Relaxed point defects in WSSe (Pnma)

Each is one defect in a periodic cell, named by the atoms that it adds and removes. Nearby atoms may have rearranged, and its site needn't be the most stable one. Unless it was free, the lattice is the bulk crystal's, which may come from another functional.

W in place of one Se atom (S24Se23W25, charge +1, atomic moments summing to 0.9 μB), loosely relaxed in r2SCAN+rVV10:
72
Lattice="0 0 11.1799 0 -9.701 5.5899 12.9726 0 0" pbc="T T T"
Se 1.452 -2.345 2.242
S 4.677 -2.413 2.26
W 9.776 -2.43 2.372
W 3.155 -4.008 3.203
W 3.187 -0.714 3.195
S 8.252 -4.043 3.307
Se 11.478 -4.048 3.311
S 8.25 -0.819 3.311
Se 11.481 -0.798 3.305
Se 4.878 -4.014 5.049
S 1.655 -7.283 5.112
Se 4.911 -7.24 5.072
S 1.648 -4.019 5.071
S 1.669 -0.753 5.074
Se 4.906 -0.797 5.099
W 9.77 -7.28 5.177
W 9.765 -4.044 5.172
W 9.766 -0.81 5.176
W 3.179 -5.641 5.991
W 3.173 -2.409 6.002
W 3.218 -8.878 6.05
Se 8.055 -8.898 6.101
S 11.295 -8.897 6.121
Se 8.056 -5.663 6.106
S 11.287 -5.659 6.1
Se 8.053 -2.428 6.107
S 11.283 -2.428 6.106
W 1.361 -8.889 7.835
Se 1.451 -5.736 7.836
S 4.687 -5.655 7.849
S 4.806 -8.885 7.873
Se 1.459 -2.427 7.867
S 4.673 -2.431 7.873
W 9.755 -8.898 7.968
W 9.776 -5.667 7.963
W 9.769 -2.432 7.969
W 3.199 -7.352 8.776
W 3.161 -4.064 8.789
W 3.169 -0.802 8.816
S 8.249 -7.275 8.901
Se 11.481 -7.298 8.894
S 8.25 -4.052 8.896
Se 11.477 -4.047 8.902
S 8.251 -0.814 8.904
Se 11.476 -0.814 8.901
Se 4.881 -4.064 10.642
S 1.678 -7.318 10.66
Se 4.907 -7.28 10.691
S 1.651 -4.062 10.653
S 1.662 -0.792 10.7
Se 4.903 -0.831 10.666
W 9.766 -7.285 10.766
W 9.764 -4.052 10.762
W 9.771 -0.817 10.767
W 3.201 -8.887 11.634
W 3.176 -5.665 11.593
W 3.18 -2.44 11.575
Se 8.053 -8.897 11.699
S 11.285 -8.897 11.699
Se 8.053 -5.667 11.697
S 11.284 -5.665 11.696
Se 8.056 -2.432 11.695
S 11.288 -2.437 11.689
Se 1.468 -8.885 13.475
S 4.704 -8.889 13.501
Se 1.46 -5.652 13.458
S 4.673 -5.641 13.47
W 9.77 -8.898 13.56
W 9.769 -5.664 13.559
W 3.171 -7.271 14.409
S 8.251 -7.28 14.494
Se 11.476 -7.28 14.492

W in place of one Se atom (S24Se23W25, charge -1, atomic moments summing to 2.6 μB), loosely relaxed in r2SCAN+rVV10:
72
Lattice="0 0 11.1799 0 -9.701 5.5899 12.9726 0 0" pbc="T T T"
Se 1.476 -2.37 2.243
S 4.71 -2.456 2.26
W 9.802 -2.392 2.383
W 3.177 -4.052 3.196
W 3.203 -0.798 3.197
S 8.276 -4.008 3.315
Se 11.505 -4.014 3.32
S 8.27 -0.785 3.319
Se 11.517 -0.751 3.302
S 1.678 -0.807 5.048
S 1.67 -7.315 5.1
Se 4.913 -7.279 5.056
S 1.664 -4.054 5.059
Se 4.897 -4.059 5.051
Se 4.921 -0.828 5.091
W 9.79 -7.251 5.188
W 9.788 -4.012 5.181
W 9.789 -0.776 5.18
W 3.205 -8.913 6.031
W 3.185 -5.676 5.986
W 3.191 -2.445 5.995
Se 8.068 -8.866 6.109
S 11.323 -8.864 6.14
Se 8.074 -5.631 6.112
S 11.308 -5.628 6.113
Se 8.075 -2.393 6.114
S 11.307 -2.394 6.112
W 1.252 -9.007 7.808
Se 1.468 -5.753 7.843
S 4.751 -8.923 7.861
S 4.693 -5.7 7.852
Se 1.475 -2.458 7.857
S 4.696 -2.458 7.862
W 9.771 -8.861 7.977
W 9.791 -5.633 7.973
W 9.792 -2.398 7.977
W 3.173 -7.364 8.762
W 3.18 -4.08 8.785
W 3.181 -0.833 8.797
Se 11.501 -7.26 8.904
S 8.262 -7.24 8.91
S 8.268 -4.014 8.906
Se 11.5 -4.016 8.91
S 8.274 -0.779 8.912
Se 11.503 -0.782 8.912
S 1.67 -7.336 10.629
S 1.668 -4.08 10.647
Se 4.899 -4.087 10.64
Se 4.911 -0.845 10.646
Se 4.899 -7.311 10.653
S 1.675 -0.817 10.7
W 9.781 -7.251 10.773
W 9.782 -4.018 10.77
W 9.792 -0.779 10.779
W 3.194 -8.919 11.603
W 3.188 -5.689 11.581
W 3.197 -2.463 11.571
Se 8.072 -8.867 11.706
S 11.308 -8.861 11.704
Se 8.069 -5.633 11.707
S 11.304 -5.632 11.702
Se 8.076 -2.396 11.707
S 11.311 -2.402 11.697
Se 1.473 -5.677 13.444
Se 1.477 -8.916 13.459
S 4.706 -8.918 13.466
S 4.693 -5.679 13.451
W 9.794 -8.865 13.568
W 9.792 -5.631 13.567
W 3.182 -7.298 14.388
S 8.274 -7.247 14.502
Se 11.503 -7.248 14.503

W in place of one Se atom (S24Se23W25, charge -3, atomic moments summing to 0.9 μB), relaxed in r2SCAN+rVV10:
72
Lattice="0 0 11.1799 0 -9.701 5.5899 12.9726 0 0" pbc="T T T"
S 4.722 -2.428 2.249
Se 1.441 -2.385 2.282
W 9.755 -2.389 2.399
W 3.213 -4.005 3.201
S 8.225 -4.019 3.315
Se 11.452 -4.028 3.321
S 8.195 -0.793 3.303
Se 11.496 -0.767 3.295
W 3.286 -0.872 3.426
S 1.689 -7.184 5.017
Se 5.09 -7.123 4.984
S 1.722 -4.015 5.093
Se 4.939 -3.999 5.061
W 9.731 -0.794 5.148
W 9.737 -7.31 5.211
W 9.736 -4.021 5.174
S 1.681 -0.809 5.165
Se 5.061 -0.796 5.224
W 3.321 -8.701 5.82
W 3.252 -5.65 5.957
Se 7.982 -8.897 6.132
S 11.31 -8.889 6.144
S 11.254 -5.651 6.1
Se 8.031 -5.649 6.113
W 3.234 -2.399 6.056
Se 8.031 -2.411 6.124
S 11.25 -2.407 6.114
W 1.755 -9.46 7.513
S 4.719 -8.948 7.834
Se 1.501 -5.764 7.82
S 4.713 -5.707 7.865
Se 1.498 -2.433 7.897
S 4.725 -2.439 7.92
W 9.738 -8.893 7.959
W 9.749 -5.65 7.971
W 9.744 -2.424 7.996
W 3.174 -7.374 8.749
W 3.193 -4.08 8.798
W 3.21 -0.803 8.835
S 8.225 -7.264 8.907
Se 11.463 -7.272 8.904
S 8.218 -4.041 8.91
Se 11.461 -4.043 8.911
S 8.23 -0.792 8.92
Se 11.452 -0.793 8.916
S 1.69 -7.346 10.612
Se 4.916 -7.297 10.626
S 1.653 -4.099 10.629
Se 4.913 -4.065 10.641
S 1.683 -0.756 10.725
Se 4.926 -0.833 10.671
W 9.74 -7.27 10.776
W 9.738 -4.049 10.769
W 9.743 -0.763 10.794
W 3.238 -8.915 11.615
W 3.202 -5.67 11.559
W 3.172 -2.492 11.558
Se 8.031 -8.884 11.711
S 11.26 -8.889 11.706
Se 8.012 -5.654 11.699
S 11.268 -5.652 11.696
Se 8.028 -2.408 11.712
S 11.267 -2.408 11.702
Se 1.505 -5.636 13.433
S 4.733 -5.605 13.416
Se 1.53 -8.862 13.473
S 4.738 -8.883 13.487
W 9.742 -5.633 13.548
W 9.747 -8.879 13.576
W 3.242 -7.206 14.38
S 8.232 -7.258 14.502
Se 11.452 -7.259 14.504

One Se vacancy (S48Se47W48, charge -2), relaxed in r2SCAN+rVV10:
143
Lattice="0 9.701 11.1799 0 9.701 -11.1799 -12.9726 9.701 0" pbc="T T T"
Se -4.961 13.745 -10.656
W -9.713 16.969 -10.722
S -8.163 16.934 -8.899
Se -11.43 17.082 -8.895
W -3.249 10.51 -8.796
W -3.243 13.742 -8.797
W -9.744 15.374 -7.973
W -9.602 18.593 -8.04
Se -1.531 8.9 -7.866
S -4.768 12.128 -7.865
Se -1.533 12.121 -7.868
S -4.764 15.359 -7.865
S -11.195 18.624 -6.227
S -11.197 21.782 -6.247
Se -8.06 12.121 -6.098
Se -8.038 15.347 -6.102
S -11.258 15.376 -6.108
Se -7.983 18.578 -6.109
W -3.249 8.893 -6.004
W -3.249 12.127 -6.004
W -3.248 15.36 -6
W -9.757 13.744 -5.164
W -9.725 16.985 -5.192
W -9.708 20.197 -5.224
S -1.73 7.276 -5.072
Se -4.957 10.51 -5.067
S -1.729 10.51 -5.073
Se -4.956 13.743 -5.067
S -1.727 13.743 -5.074
Se -4.956 16.976 -5.065
Se -11.438 20.213 -3.37
S -8.257 10.51 -3.287
Se -11.464 13.747 -3.289
S -8.244 13.738 -3.298
Se -11.453 16.996 -3.34
S -8.225 16.983 -3.319
S -8.225 20.219 -3.33
Se -11.464 23.432 -3.338
W -3.244 7.278 -3.207
W -3.242 10.51 -3.204
W -3.239 13.743 -3.206
W -3.239 16.977 -3.205
W -9.753 15.374 -2.383
W -9.747 18.604 -2.395
W -9.754 21.829 -2.396
S -4.765 5.66 -2.277
Se -1.536 5.66 -2.273
S -4.766 8.894 -2.275
Se -1.533 8.892 -2.274
W -9.762 12.129 -2.344
S -4.762 12.128 -2.275
Se -1.53 12.127 -2.273
S -4.76 15.36 -2.275
Se -1.531 15.36 -2.272
S -4.762 18.594 -2.276
Se -8.043 8.934 -0.48
Se -8.021 12.118 -0.504
S -11.259 15.363 -0.515
Se -8.026 15.384 -0.532
S -11.267 18.601 -0.531
Se -8.044 18.606 -0.523
S -11.271 21.835 -0.529
Se -8.048 21.832 -0.525
S -11.257 25.083 -0.504
W -3.251 5.659 -0.41
W -3.249 8.893 -0.413
S -11.215 8.97 -0.382
S -11.26 12.124 -0.412
W -3.247 12.129 -0.412
W -3.246 15.36 -0.409
W -3.25 18.594 -0.409
W -9.712 13.768 0.425
W -9.749 16.985 0.409
W -9.755 20.217 0.409
W -9.75 23.45 0.409
S -1.73 4.041 0.518
Se -4.96 7.278 0.52
S -1.728 7.276 0.517
Se -4.957 10.511 0.521
S -1.726 10.51 0.518
Se -4.956 13.745 0.522
S -1.723 13.744 0.518
Se -4.957 16.976 0.524
S -1.725 16.979 0.521
Se -4.962 20.21 0.52
S -1.73 20.212 0.522
W -9.7 10.607 0.601
Se -11.459 13.667 2.239
S -8.064 10.503 2.311
S -8.181 13.773 2.285
Se -11.466 16.962 2.27
S -8.246 16.982 2.285
Se -11.47 20.216 2.273
S -8.253 20.213 2.285
S -8.24 23.44 2.282
Se -11.462 23.472 2.273
W -3.243 7.275 2.382
W -3.242 10.511 2.383
W -3.24 13.746 2.382
W -3.24 16.98 2.384
W -9.666 12.105 3.041
W -9.759 15.348 3.201
W -9.772 18.593 3.214
W -9.77 21.834 3.214
Se -1.534 5.657 3.316
S -4.763 8.893 3.314
Se -1.536 8.892 3.317
S -4.762 12.129 3.313
Se -1.534 12.128 3.317
S -4.763 15.362 3.313
Se -1.531 15.364 3.318
S -4.767 18.593 3.314
Se -8.021 12.139 5.024
S -11.273 15.346 5.07
Se -8.057 15.368 5.076
S -11.286 18.594 5.085
Se -8.065 18.596 5.083
S -11.283 21.833 5.085
W -3.249 8.893 5.18
W -3.249 12.128 5.179
W -3.25 15.359 5.179
W -9.742 13.735 5.982
W -9.766 16.978 6.017
W -9.768 20.213 6.022
S -1.726 7.277 6.109
Se -4.958 10.511 6.113
S -1.727 10.511 6.109
Se -4.961 13.743 6.112
S -1.727 13.744 6.109
Se -4.959 16.978 6.111
S -8.236 13.743 7.852
Se -11.47 16.986 7.899
S -8.249 16.988 7.885
Se -11.469 20.213 7.908
W -3.242 10.51 7.974
W -3.243 13.744 7.972
W -9.761 15.356 8.796
W -9.76 18.604 8.837
Se -1.533 8.895 8.912
S -4.765 12.127 8.903
Se -1.536 12.128 8.91
Se -8.034 15.361 10.649
W -3.252 12.127 10.77

One W vacancy (S48Se48W47, charge -4), relaxed in r2SCAN+rVV10:
143
Lattice="0 9.701 11.1799 0 9.701 -11.1799 -12.9726 9.701 0" pbc="T T T"
W -9.714 16.944 -10.817
Se -4.956 13.741 -10.653
Se -11.427 17.023 -8.939
S -8.249 17.042 -8.912
W -3.23 10.509 -8.787
W -3.239 13.74 -8.79
Se -11.52 20.215 -8.784
W -9.739 15.392 -7.976
Se -1.515 8.893 -7.859
S -4.762 12.123 -7.863
Se -1.515 12.124 -7.859
S -4.764 15.359 -7.865
W -9.773 18.632 -7.903
Se -8.026 12.139 -6.089
S -11.253 15.394 -6.114
Se -8.024 15.395 -6.119
Se -8.031 18.611 -6.076
W -3.245 8.892 -6.002
W -3.245 12.127 -6.002
W -3.247 15.362 -5.999
S -11.279 18.598 -6.048
S -11.278 21.837 -6.048
W -9.73 13.786 -5.184
S -1.726 7.273 -5.068
Se -4.956 10.509 -5.064
S -1.724 10.509 -5.067
Se -4.957 13.743 -5.065
S -1.726 13.745 -5.068
W -9.734 17 -5.148
Se -4.957 16.978 -5.064
W -9.746 20.217 -5.137
S -8.235 10.522 -3.26
Se -11.441 13.793 -3.333
S -8.204 13.802 -3.333
Se -11.444 17.003 -3.296
S -8.207 17.007 -3.3
Se -11.45 20.218 -3.278
S -8.212 20.216 -3.29
Se -11.44 23.435 -3.295
W -3.241 7.277 -3.202
W -3.24 10.509 -3.199
W -3.241 13.741 -3.201
W -3.236 16.979 -3.202
W -9.724 12.209 -2.386
W -9.73 15.402 -2.377
W -9.735 18.612 -2.358
W -9.733 21.822 -2.358
S -4.762 5.658 -2.273
Se -1.528 5.659 -2.267
S -4.77 8.893 -2.274
Se -1.532 8.892 -2.267
S -4.771 12.125 -2.274
Se -1.532 12.125 -2.267
S -4.763 15.36 -2.274
Se -1.529 15.359 -2.267
S -4.756 18.595 -2.271
Se -7.973 8.815 -0.569
Se -8.026 12.189 -0.555
S -11.12 8.882 -0.514
S -11.181 12.192 -0.538
S -11.255 15.416 -0.519
Se -8.01 15.4 -0.522
S -11.253 18.612 -0.495
Se -8.017 18.609 -0.502
S -11.253 21.825 -0.495
Se -8.015 21.824 -0.502
S -11.246 25.027 -0.518
W -3.25 5.661 -0.405
W -3.258 8.891 -0.41
W -3.258 12.126 -0.41
W -3.252 15.357 -0.405
W -3.242 18.592 -0.405
W -9.732 13.791 0.363
W -9.725 17.008 0.422
W -9.726 20.217 0.431
W -9.723 23.426 0.422
S -1.722 4.044 0.523
Se -4.973 7.277 0.523
S -1.728 7.278 0.52
Se -4.976 10.508 0.524
S -1.733 10.508 0.519
Se -4.976 13.739 0.521
S -1.729 13.74 0.52
Se -4.957 16.977 0.527
S -1.723 16.973 0.523
Se -4.95 20.21 0.529
S -1.718 20.209 0.525
Se -11.431 13.71 2.247
S -8.38 10.511 2.267
S -8.254 13.69 2.263
Se -11.438 16.972 2.293
S -8.216 16.969 2.294
Se -11.434 20.217 2.299
S -8.215 20.217 2.3
Se -11.437 23.462 2.291
S -8.214 23.464 2.295
W -3.24 7.274 2.385
W -3.246 10.509 2.385
W -3.243 13.743 2.384
W -3.24 16.979 2.389
W -9.741 15.341 3.205
W -9.733 18.595 3.225
W -9.733 21.839 3.225
Se -1.527 5.656 3.319
S -4.766 8.891 3.316
Se -1.533 8.892 3.319
W -9.775 12.097 3.274
S -4.767 12.126 3.316
Se -1.534 12.126 3.318
S -4.764 15.36 3.314
Se -1.528 15.361 3.318
S -4.762 18.595 3.316
Se -8.031 12.12 5.101
S -11.252 15.339 5.07
Se -8.023 15.338 5.06
S -11.239 18.593 5.097
Se -8.026 18.595 5.091
S -11.241 21.839 5.095
W -3.246 8.893 5.182
W -3.247 12.125 5.181
W -3.248 15.358 5.18
W -9.732 13.732 6.031
W -9.727 16.947 5.998
W -9.723 20.217 6.029
S -1.723 7.276 6.112
Se -4.958 10.509 6.117
S -1.72 10.509 6.112
Se -4.957 13.74 6.116
S -1.724 13.742 6.111
Se -4.957 16.976 6.114
S -8.196 16.931 7.845
S -8.204 13.724 7.88
Se -11.433 16.947 7.856
Se -11.404 20.214 7.928
W -3.233 10.51 7.978
W -3.235 13.741 7.978
W -9.722 15.333 8.803
W -9.708 18.527 8.797
Se -1.517 8.891 8.916
S -4.756 12.125 8.909
Se -1.517 12.127 8.915
Se -8.002 15.329 10.659
W -3.241 12.127 10.774

One S vacancy (S47Se48W48, charge -2), loosely relaxed in r2SCAN+rVV10:
143
Lattice="0 9.701 11.1799 0 9.701 -11.1799 -12.9726 9.701 0" pbc="T T T"
W -9.741 17.019 -10.783
Se -4.956 13.743 -10.653
Se -11.421 17.033 -8.882
S -8.258 17.108 -8.885
Se -11.538 20.213 -8.937
W -3.238 10.508 -8.792
W -3.24 13.743 -8.791
W -9.715 15.389 -7.974
Se -1.53 8.891 -7.858
S -4.762 12.125 -7.862
Se -1.53 12.125 -7.858
S -4.76 15.361 -7.863
W -9.765 18.77 -7.925
Se -7.999 12.139 -6.114
S -11.218 15.381 -6.113
Se -7.999 15.392 -6.12
S -11.266 18.597 -6.109
Se -8.001 18.668 -6.144
S -11.262 21.831 -6.114
W -3.246 8.894 -5.997
W -3.247 12.124 -5.996
W -3.245 15.359 -5.998
W -9.7 13.761 -5.178
W -9.71 17.004 -5.184
W -9.743 20.212 -5.163
S -1.724 7.276 -5.066
Se -4.958 10.508 -5.064
S -1.723 10.509 -5.067
Se -4.954 13.743 -5.063
S -1.724 13.741 -5.067
Se -4.952 16.978 -5.064
S -8.206 10.514 -3.304
S -8.193 13.747 -3.3
Se -11.42 13.756 -3.328
Se -11.42 16.984 -3.319
S -8.196 16.991 -3.316
Se -11.44 20.215 -3.295
S -8.204 20.215 -3.313
Se -11.42 23.445 -3.32
W -3.24 7.277 -3.201
W -3.24 10.509 -3.204
W -3.239 13.74 -3.201
W -3.237 16.975 -3.201
W -9.732 12.133 -2.383
W -9.715 15.369 -2.379
W -9.719 18.6 -2.378
W -9.719 21.829 -2.378
S -4.761 5.659 -2.273
Se -1.53 5.66 -2.268
S -4.762 8.893 -2.27
Se -1.531 8.892 -2.267
S -4.762 12.124 -2.27
Se -1.53 12.125 -2.267
S -4.761 15.358 -2.273
Se -1.529 15.357 -2.268
S -4.759 18.593 -2.273
S -11.287 12.142 -0.55
Se -8.05 8.961 -0.457
Se -8.047 12.071 -0.457
Se -8.015 15.336 -0.509
S -11.238 15.361 -0.516
S -11.23 18.596 -0.509
Se -8.003 18.594 -0.52
S -11.23 21.835 -0.509
Se -8.003 21.837 -0.52
S -11.238 25.071 -0.515
W -3.247 5.66 -0.407
W -3.248 8.894 -0.404
W -3.248 12.124 -0.404
W -3.247 15.357 -0.407
W -3.246 18.592 -0.407
W -9.846 10.519 0.409
W -9.741 13.711 0.396
W -9.709 16.972 0.411
W -9.707 20.215 0.415
W -9.709 23.458 0.411
S -1.726 4.043 0.523
Se -4.958 7.277 0.529
S -1.723 7.275 0.522
Se -4.957 10.508 0.535
S -1.721 10.508 0.522
Se -4.958 13.739 0.529
S -1.723 13.741 0.521
Se -4.956 16.974 0.526
S -1.726 16.974 0.523
Se -4.954 20.209 0.526
S -1.725 20.209 0.522
S -8.255 13.624 2.292
Se -11.42 13.696 2.297
Se -11.418 16.96 2.276
S -8.189 16.953 2.271
Se -11.413 20.215 2.279
S -8.19 20.215 2.276
Se -11.419 23.471 2.276
S -8.189 23.477 2.272
W -3.235 7.275 2.388
W -3.23 10.508 2.389
W -3.235 13.742 2.388
W -3.24 16.975 2.388
W -9.758 11.957 3.245
W -9.715 15.34 3.206
W -9.707 18.586 3.201
W -9.707 21.844 3.201
Se -1.527 5.655 3.32
S -4.754 8.893 3.319
Se -1.523 8.889 3.322
S -4.754 12.124 3.319
Se -1.523 12.127 3.322
S -4.759 15.356 3.317
Se -1.526 15.362 3.32
S -4.762 18.593 3.318
Se -8.001 12.06 5.033
S -11.218 15.347 5.067
Se -7.999 15.336 5.059
S -11.216 18.588 5.068
Se -7.999 18.59 5.066
S -11.216 21.841 5.067
W -3.24 8.893 5.184
W -3.24 12.125 5.184
W -3.245 15.36 5.182
W -9.71 13.725 5.995
W -9.7 16.968 6.003
W -9.704 20.215 5.998
S -1.722 7.273 6.114
Se -4.949 10.509 6.116
S -1.718 10.508 6.114
Se -4.952 13.74 6.116
S -1.722 13.745 6.113
Se -4.954 16.975 6.116
Se -11.427 20.215 7.848
S -8.195 13.737 7.864
Se -11.42 16.974 7.853
S -8.194 16.981 7.88
W -3.235 10.509 7.978
W -3.237 13.743 7.979
W -9.716 15.359 8.801
W -9.733 18.597 8.797
Se -1.527 8.891 8.911
S -4.759 12.125 8.907
Se -1.527 12.125 8.911
S -11.285 18.59 10.631
Se -8.016 15.394 10.671
W -3.246 12.126 10.773
